Relaxed surfaces of Y4Hf5N10 (P2/m)

Miller indices refer to the conventional cell with roughly a = 8.1 Å, b = 3.3 Å, c = 9.8 Å, beta = 103.9°. A slab's termination, or an adsorbate's site, needn't be the most stable one. Unless it was free, the lattice is the bulk crystal's, which may come from another functional.

A (211) slab (25 Hf, 50 N and 20 Y atoms), relaxed in LDA:
95
Lattice="10.261 0 0 -0.2159 10.3531 0 0 0 25.4079" pbc="T T F"
N 10.006 0.49 7.634
Y 1.892 0.897 8.023
Hf 9.153 2.248 7.991
N 7.934 4.275 8.043
Y -0.057 5.364 7.974
N 8.79 7.18 8.043
Y 3.831 7.293 8.041
Y 8.152 9.402 7.977
N 7.053 1.234 8.068
N 1.003 3.175 8.058
N 3.159 9.474 8.1
Hf 6.053 3.158 8.25
N 4.996 5.098 8.198
Hf 6.971 6.288 8.212
N 5.943 8.335 8.185
Hf 5.183 0.034 8.312
N 4.143 2.122 8.251
Hf 2.979 4.043 8.33
N 2.078 5.914 8.333
N 9.057 2.425 9.975
N 2.213 1.081 10.343
N 6.091 3.199 10.309
Hf 8.166 4.282 10.302
N 10.149 5.188 10.304
N 6.983 6.281 10.292
Y 9.204 7.409 10.3
N 7.858 9.277 10.303
N 5.161 0.017 10.409
Y 7.378 1.08 10.441
Y 0.877 2.961 10.433
N 3.064 4.061 10.418
Hf 4.999 5.218 10.44
N 3.968 7.159 10.413
Hf 5.971 8.33 10.38
Y 2.748 9.248 10.369
Hf 4.068 2.012 10.479
Hf 1.933 6.13 10.453
N 1.027 7.94 10.727
N 8.007 4.439 12.338
N 5.054 5.215 12.637
Hf 7.078 6.295 12.603
Y 1.929 0.904 12.683
N 7.013 0.927 12.696
N 4.102 2.017 12.704
N 1.192 3.107 12.712
Y 6.275 3.13 12.725
Hf 3.051 4.084 12.745
Y 10.107 5.027 12.747
N 2.031 6.085 12.741
Hf 3.994 7.194 12.704
N 9.125 7.194 12.704
N 5.958 8.302 12.667
Y 8.143 9.36 12.661
Hf 4.938 10.303 12.662
Hf 0.91 8.092 12.805
N 2.935 9.172 12.77
N -0.018 9.948 13.07
N 6.962 6.447 14.681
Hf 4.136 2.022 14.929
Y 7.328 1.073 14.975
Y 0.826 2.954 14.966
N 3.044 4.017 14.999
Y 5.24 5.139 15.039
Hf 2.017 6.057 15.028
N 4.021 7.228 14.995
Hf 6.055 8.257 14.955
Hf 2.989 9.169 14.967
N 4.924 10.326 14.989
N 2.114 0.835 15.099
N 5.991 2.953 15.065
N 0.131 5.11 15.104
Y 9.045 6.978 15.108
N 1.006 8.106 15.116
N 8.1 9.199 15.104
Hf -0.178 10.105 15.106
N 9.408 1.609 15.433
Hf 3.022 4 17.096
N 5.91 8.473 17.074
Hf 5.009 10.344 17.078
Hf 2.151 0.876 17.158
N 4.061 1.912 17.157
N 2.045 6.052 17.223
Hf 1.017 8.099 17.196
N 2.993 9.289 17.209
N 1.151 2.8 17.34
N 4.83 4.913 17.308
N 7.202 0.859 17.35
Hf 9.312 1.786 17.417
Y 6.312 3.137 17.384
Y 10.097 4.985 17.431
Y 4.158 7.094 17.367
N 9.46 7.207 17.365
Y 8.045 9.023 17.434
N 0.054 10.112 17.365
N 8.459 3.544 17.774

A (10-2) slab (15 Hf, 30 N and 12 Y atoms), relaxed in LDA with the first 19 atoms held:
57
Lattice="3.2484 0 0 0 16.712 0 0 0 26.9671" pbc="T T F"
N 1.624 4.889 12.223
Hf 0 13.567 12.208
Hf 0 0.108 12.276
N 1.624 1.704 12.278
Hf 0 3.301 12.28
Hf 0 6.553 12.348
N 1.624 7.822 12.295
N 1.624 12.298 12.262
N 1.624 15.231 12.334
N 0 3.333 14.357
Y 1.624 8.507 14.4
Y 1.624 11.751 14.4
N 0 13.557 14.532
N 0 6.734 14.558
Hf 1.624 15.09 14.558
N 0 16.623 14.583
Y 1.624 1.717 14.715
Y 1.624 4.962 14.716
N 0 10.135 14.759
N 1.624 2.431 7.687
N 1.624 11.374 7.733
N 1.624 14.301 7.718
Hf 0 3.59 7.785
N 1.624 5.326 7.817
N 1.624 8.31 7.778
Hf 0 9.946 7.839
Hf 0 13.141 7.838
Hf 0 6.758 7.953
Y 1.624 1.677 9.775
N 0 9.986 9.819
Y 1.624 15.152 9.751
N 0 3.495 9.939
Hf 1.624 5.037 10.047
N 0 6.612 10.036
N 0 13.347 9.96
N 0 0.059 10.178
Y 1.624 8.377 10.215
Y 1.624 11.607 10.201
Hf 0 6.859 16.766
Hf 0 10.225 16.809
Hf 0 13.377 16.822
N 1.624 14.967 16.821
N 1.624 1.219 16.864
N 1.624 5.608 16.862
N 1.624 8.577 16.886
N 1.624 11.779 16.867
Hf 0 16.655 16.895
Hf 1.624 8.477 18.935
N 0 0.006 19.021
Y 1.624 1.844 18.99
Y 1.624 5.049 19.018
N 0 7.037 18.987
N 0 13.384 19.035
N 0 9.993 19.066
Y 1.624 15.078 19.144
N 0 3.49 19.238
Y 1.624 11.746 19.162

A (10-3) slab (20 Hf, 40 N and 16 Y atoms), relaxed in LDA with the first 29 atoms held:
76
Lattice="3.2484 0 0 0 23.8044 0 0 0 28.4831" pbc="T T F"
N 1.624 0.8 12.038
N 0 12.702 12.038
Y 1.624 14.472 12.222
Hf 0 2.366 12.346
N 1.624 3.936 12.594
Y 1.624 17.656 12.844
N 0 16.002 12.887
Hf 0 5.546 13.035
N 1.624 6.801 13.226
N 0 19.404 13.32
Hf 1.624 20.903 13.638
N 0 22.403 13.957
N 1.624 11.201 14.051
Hf 0 12.456 14.241
Y 1.624 0.346 14.432
N 0 2 14.39
N 1.624 14.066 14.683
Hf 0 15.636 14.931
Y 1.624 3.53 15.054
N 0 5.3 15.238
N 1.624 17.202 15.238
Y 1.624 7.07 15.423
Hf 0 18.769 15.546
N 1.624 20.339 15.794
Y 1.624 10.255 16.044
N 0 8.6 16.087
Hf 0 21.948 16.236
N 1.624 23.204 16.426
N 0 12.002 16.52
N 1.624 2.397 7.654
Hf 0 3.52 7.991
N 1.624 5.223 8.353
Y 1.624 18.596 8.704
Hf 0 6.61 8.764
N 1.624 8.17 8.893
N 0 20.118 8.905
Y 1.624 21.837 9.181
Hf 0 9.768 9.273
N 1.624 11.197 9.451
Y 1.624 1.256 9.576
N 0 23.402 9.621
Hf 0 12.917 9.915
N 1.624 14.09 10.009
N 0 3.024 10.079
Hf 1.624 4.509 10.485
N 0 6.056 10.777
N 1.624 18.567 10.801
Hf 0 19.872 11.144
N 0 9.409 11.223
Y 1.624 7.757 11.295
N 1.624 21.477 11.456
Hf 0 23.048 11.741
Y 1.624 10.931 11.893
Hf 1.624 13.448 16.818
N 0 14.982 17.211
N 1.624 3.748 17.279
Hf 0 4.99 17.424
N 0 18.434 17.643
Y 1.624 16.771 17.689
N 1.624 6.659 17.877
Hf 0 8.285 18.124
Y 1.624 20.017 18.166
N 0 21.634 18.33
N 1.624 9.774 18.465
Y 1.624 23.452 18.629
Hf 0 11.383 18.897
N 1.624 12.896 18.904
N 0 1.209 19.185
Y 1.624 2.78 19.285
Hf 0 14.534 19.31
N 0 4.723 19.631
N 1.624 15.677 19.609
Hf 1.624 6.154 19.866
N 0 7.585 20.243
Y 1.624 9.369 20.838
N 0 10.753 20.75

A (10-1) slab (10 Hf, 20 N and 8 Y atoms), relaxed in LDA with the first 15 atoms held:
38
Lattice="3.2484 0 0 0 11.0448 0 0 0 29.3908" pbc="T T F"
Hf 0 10.033 12.098
Y 1.624 4.451 12.374
N 1.624 8.899 12.67
N 0 2.752 12.999
Hf 1.624 1.345 13.609
N 0 10.983 14.218
N 1.624 4.836 14.548
Y 1.624 9.283 14.843
Hf 0 3.702 15.12
N 1.624 2.134 15.693
N 0 7.96 15.837
Y 1.624 6.328 16.182
Hf 0 0.711 16.401
N 0 4.779 17.058
N 1.624 10.301 17.058
N 1.624 8.779 7.657
Hf 0 7.818 8.283
N 1.624 6.156 8.927
N 0 0.884 9.076
Y 1.624 10.519 9.077
Hf 0 4.916 9.586
N 1.624 3.431 10.234
N 0 8.856 10.172
Hf 0 1.945 10.667
Y 1.624 7.421 11.062
N 0 5.758 11.399
N 1.624 0.54 11.6
Hf 0 8.857 17.67
Y 1.624 3.201 17.954
N 0 1.576 18.346
N 1.624 7.395 18.393
Hf 0 5.834 18.968
Y 1.624 0.164 19.222
N 1.624 4.705 19.677
N 0 9.627 19.818
Hf 1.624 8.217 20.297
N 0 6.88 21.013
Y 1.624 5.398 21.692

A (001) slab (20 Hf, 40 N and 16 Y atoms), relaxed in LDA with the first 42 atoms held:
76
Lattice="6.4967 0 0 0 8.0639 0 0 0 34.1944" pbc="T T F"
Hf 0 5.577 12.341
Hf 3.248 5.577 12.341
N 0 1.611 12.358
N 3.248 1.611 12.358
Hf 1.624 2.861 13.245
Hf 4.873 2.861 13.245
N 1.624 6.893 13.245
N 4.873 6.893 13.245
Hf 0 0.145 14.149
Hf 3.248 0.145 14.149
N 0 4.111 14.133
N 3.248 4.111 14.133
N 1.624 1.487 15
N 4.873 1.487 15
Y 1.624 5.526 15.263
Y 4.873 5.526 15.263
N 0 7.062 15.88
N 3.248 7.062 15.88
Hf 0 2.789 16.044
Hf 3.248 2.789 16.044
N 1.624 3.866 16.717
N 4.873 3.866 16.717
Y 1.624 0.138 17.097
Y 4.873 0.138 17.097
N 0 1.69 17.969
N 3.248 1.69 17.969
Y 1.624 3.241 18.841
Y 4.873 3.241 18.841
N 1.624 7.577 19.22
N 4.873 7.577 19.22
Hf 0 0.59 19.894
Hf 3.248 0.59 19.894
N 0 4.382 20.057
N 3.248 4.382 20.057
Y 1.624 5.917 20.675
Y 4.873 5.917 20.675
N 1.624 1.892 20.938
N 4.873 1.892 20.938
Hf 0 3.235 21.788
Hf 3.248 3.235 21.788
N 0 7.332 21.805
N 3.248 7.332 21.805
Y 4.873 2.905 7.822
N 3.377 4.133 8.73
N 6.368 4.133 8.73
Y 1.624 5.413 9.407
Y 4.873 5.586 9.535
N 4.873 1.829 9.65
N 1.624 1.807 9.808
Hf 0.052 2.864 10.421
Hf 3.196 2.864 10.421
N 0.029 6.715 10.59
N 3.22 6.715 10.59
Y 1.624 0.162 11.219
Y 4.873 0.211 11.248
N 1.624 4.241 11.439
N 4.873 4.263 11.519
Hf 4.873 0.523 22.65
Hf 1.624 0.475 22.671
N 1.624 4.525 22.676
N 4.873 4.535 22.738
N 3.262 1.771 23.604
N 6.483 1.771 23.604
Hf 3.28 5.888 23.616
Hf 6.465 5.888 23.616
N 4.873 7.226 24.315
N 1.624 7.151 24.42
Y 1.624 3.15 24.714
Y 4.873 3.364 24.945
Hf 3.295 0.557 25.339
Hf 6.45 0.557 25.339
N 0.135 4.736 25.345
N 3.113 4.736 25.345
N 1.624 1.375 26.116
N 4.873 1.475 26.142
Y 1.624 5.885 26.311
